Relaxed structures from a DFT study of the Ru adatom on Si-terminated CsCl-type RuSi(111)

They can include metastable forms and reference structures, such as a clean host or a free molecule. Learned potentials proposed many of the starting structures, and made any amorphous part.

The clean face (5 Ru and 6 Si atoms), relaxed in r2SCAN with the first 5 atoms held:
11
Lattice="4.1207 0 0 2.0603 3.5686 0 0 0 23" pbc="T T F"
Si 0 0 6.5
Ru 2.06 1.19 7.341
Si 4.121 2.379 8.182
Ru 0 0 9.023
Si 2.06 1.19 9.864
Ru 4.121 2.379 10.696
Si 0 0 11.572
Ru 2.06 1.19 12.352
Si 4.121 2.379 13.423
Ru 0 0 13.996
Si 2.06 1.19 14.829

A slab (45 Ru and 54 Si atoms), relaxed in r2SCAN with the first 45 atoms held:
99
Lattice="6.181 10.7058 0 -6.181 10.7058 0 0 0 23" pbc="T T F"
Si 0 0 6.5
Si -2.06 3.569 6.5
Si 2.06 3.569 6.5
Si -4.121 7.137 6.5
Si 0 7.137 6.5
Si 4.121 7.137 6.5
Si -2.06 10.706 6.5
Si 2.06 10.706 6.5
Si 0 14.274 6.5
Ru 0 4.758 7.341
Ru -2.06 8.327 7.341
Ru 2.06 8.327 7.341
Ru -4.121 11.895 7.341
Ru 0 11.895 7.341
Ru 4.121 11.895 7.341
Ru -2.06 15.464 7.341
Ru 2.06 15.464 7.341
Ru 0 19.032 7.341
Si 0 2.379 8.182
Si -2.06 5.948 8.182
Si 2.06 5.948 8.182
Si -4.121 9.516 8.182
Si 0 9.516 8.182
Si 4.121 9.516 8.182
Si -2.06 13.085 8.182
Si 2.06 13.085 8.182
Si 0 16.653 8.182
Ru 0 0 9.023
Ru -2.06 3.569 9.023
Ru 2.06 3.569 9.023
Ru -4.121 7.137 9.023
Ru 0 7.137 9.023
Ru 4.121 7.137 9.023
Ru -2.06 10.706 9.023
Ru 2.06 10.706 9.023
Ru 0 14.274 9.023
Si 0 4.758 9.864
Si -2.06 8.327 9.864
Si 2.06 8.327 9.864
Si -4.121 11.895 9.864
Si 0 11.895 9.864
Si 4.121 11.895 9.864
Si -2.06 15.464 9.864
Si 2.06 15.464 9.864
Si 0 19.032 9.864
Ru 0 2.379 10.702
Ru -2.06 5.948 10.702
Ru 2.06 5.948 10.702
Ru -4.121 9.516 10.702
Ru 0 9.516 10.702
Ru 4.121 9.516 10.702
Ru -2.06 13.085 10.702
Ru 2.06 13.085 10.702
Ru 0 16.653 10.702
Si 0 0 11.58
Si -2.06 3.569 11.58
Si 2.06 3.569 11.58
Si -4.121 7.137 11.58
Si 0 7.137 11.58
Si 4.121 7.137 11.58
Si -2.06 10.706 11.58
Si 2.06 10.706 11.58
Si 0 14.274 11.58
Ru 0 4.758 12.362
Ru -2.06 8.327 12.362
Ru 2.06 8.327 12.362
Ru -4.121 11.895 12.362
Ru 0 11.895 12.362
Ru 4.121 11.895 12.362
Ru -2.06 15.464 12.362
Ru 2.06 15.464 12.362
Ru 0 19.032 12.362
Si 0 2.379 13.416
Si -2.06 5.948 13.416
Si 2.06 5.948 13.416
Si -4.121 9.516 13.416
Si 0 9.516 13.416
Si 4.121 9.516 13.416
Si -2.06 13.085 13.416
Si 2.06 13.085 13.416
Si 0 16.653 13.416
Ru 0 0 14.012
Ru -2.06 3.569 14.012
Ru 2.06 3.569 14.012
Ru -4.121 7.137 14.012
Ru 0 7.137 14.012
Ru 4.121 7.137 14.012
Ru -2.06 10.706 14.012
Ru 2.06 10.706 14.012
Ru 0 14.274 14.012
Si 0 4.758 14.841
Si -2.06 8.327 14.841
Si 2.06 8.327 14.841
Si -4.121 11.895 14.841
Si 0 11.895 14.841
Si 4.121 11.895 14.841
Si -2.06 15.464 14.841
Si 2.06 15.464 14.841
Si 0 19.032 14.841

A slab (46 Ru and 54 Si atoms), relaxed in r2SCAN with the first 45 atoms held:
100
Lattice="6.181 10.7058 0 -6.181 10.7058 0 0 0 23" pbc="T T F"
Si 0 0 6.5
Si -2.06 3.569 6.5
Si 2.06 3.569 6.5
Si -4.121 7.137 6.5
Si 0 7.137 6.5
Si 4.121 7.137 6.5
Si -2.06 10.706 6.5
Si 2.06 10.706 6.5
Si 0 14.274 6.5
Ru 0 4.758 7.341
Ru -2.06 8.327 7.341
Ru 2.06 8.327 7.341
Ru -4.121 11.895 7.341
Ru 0 11.895 7.341
Ru 4.121 11.895 7.341
Ru -2.06 15.464 7.341
Ru 2.06 15.464 7.341
Ru 0 19.032 7.341
Si 0 2.379 8.182
Si -2.06 5.948 8.182
Si 2.06 5.948 8.182
Si -4.121 9.516 8.182
Si 0 9.516 8.182
Si 4.121 9.516 8.182
Si -2.06 13.085 8.182
Si 2.06 13.085 8.182
Si 0 16.653 8.182
Ru 0 0 9.023
Ru -2.06 3.569 9.023
Ru 2.06 3.569 9.023
Ru -4.121 7.137 9.023
Ru 0 7.137 9.023
Ru 4.121 7.137 9.023
Ru -2.06 10.706 9.023
Ru 2.06 10.706 9.023
Ru 0 14.274 9.023
Si 0 4.758 9.864
Si -2.06 8.327 9.864
Si 2.06 8.327 9.864
Si -4.121 11.895 9.864
Si 0 11.895 9.864
Si 4.121 11.895 9.864
Si -2.06 15.464 9.864
Si 2.06 15.464 9.864
Si 0 19.032 9.864
Ru 0 2.376 10.707
Ru -2.06 5.948 10.678
Ru 2.063 5.949 10.707
Ru -4.123 9.517 10.707
Ru 0.002 9.517 10.707
Ru 4.121 9.516 10.701
Ru -2.06 13.085 10.705
Ru 2.06 13.082 10.707
Ru -0.002 16.655 10.707
Si -2.06 3.571 11.572
Si 2.038 3.582 11.588
Si -4.119 7.136 11.572
Si -0.002 7.136 11.572
Si 4.121 7.155 11.583
Si -2.06 10.68 11.588
Si 2.076 10.697 11.583
Si 6.166 10.697 11.583
Si 0.022 14.287 11.588
Ru -0.025 4.773 12.349
Ru -2.06 8.297 12.349
Ru 2.086 15.478 12.349
Ru 2.061 8.327 12.37
Ru -4.122 11.894 12.366
Ru 0.002 11.895 12.366
Ru 4.121 11.895 12.37
Ru -2.06 15.466 12.366
Ru -0.001 19.033 12.37
Si -2.06 13.085 13.189
Si 0.001 2.386 13.398
Si -2.06 5.948 13.405
Si 2.055 5.943 13.398
Si -4.114 9.514 13.398
Si -0.007 9.514 13.398
Si 2.059 13.092 13.398
Si 0.006 16.649 13.398
Si 4.121 9.516 13.456
Ru 1.996 3.605 14.006
Ru 0.003 7.139 14.014
Ru -2.06 10.632 14.006
Ru -6.169 10.713 14.019
Ru 2.048 10.713 14.019
Ru 0.064 14.311 14.006
Ru 4.121 14.271 14.014
Ru -2.06 17.829 14.019
Ru 2.057 17.845 14.014
Si -0.026 4.773 14.82
Si -2.06 8.296 14.82
Si 2.063 8.328 14.838
Si 4.121 11.893 14.838
Si 2.087 15.479 14.82
Si -0.002 19.034 14.838
Si -4.091 11.912 14.913
Si -0.03 11.912 14.913
Si -2.06 15.43 14.914
Ru -2.06 13.085 15.47
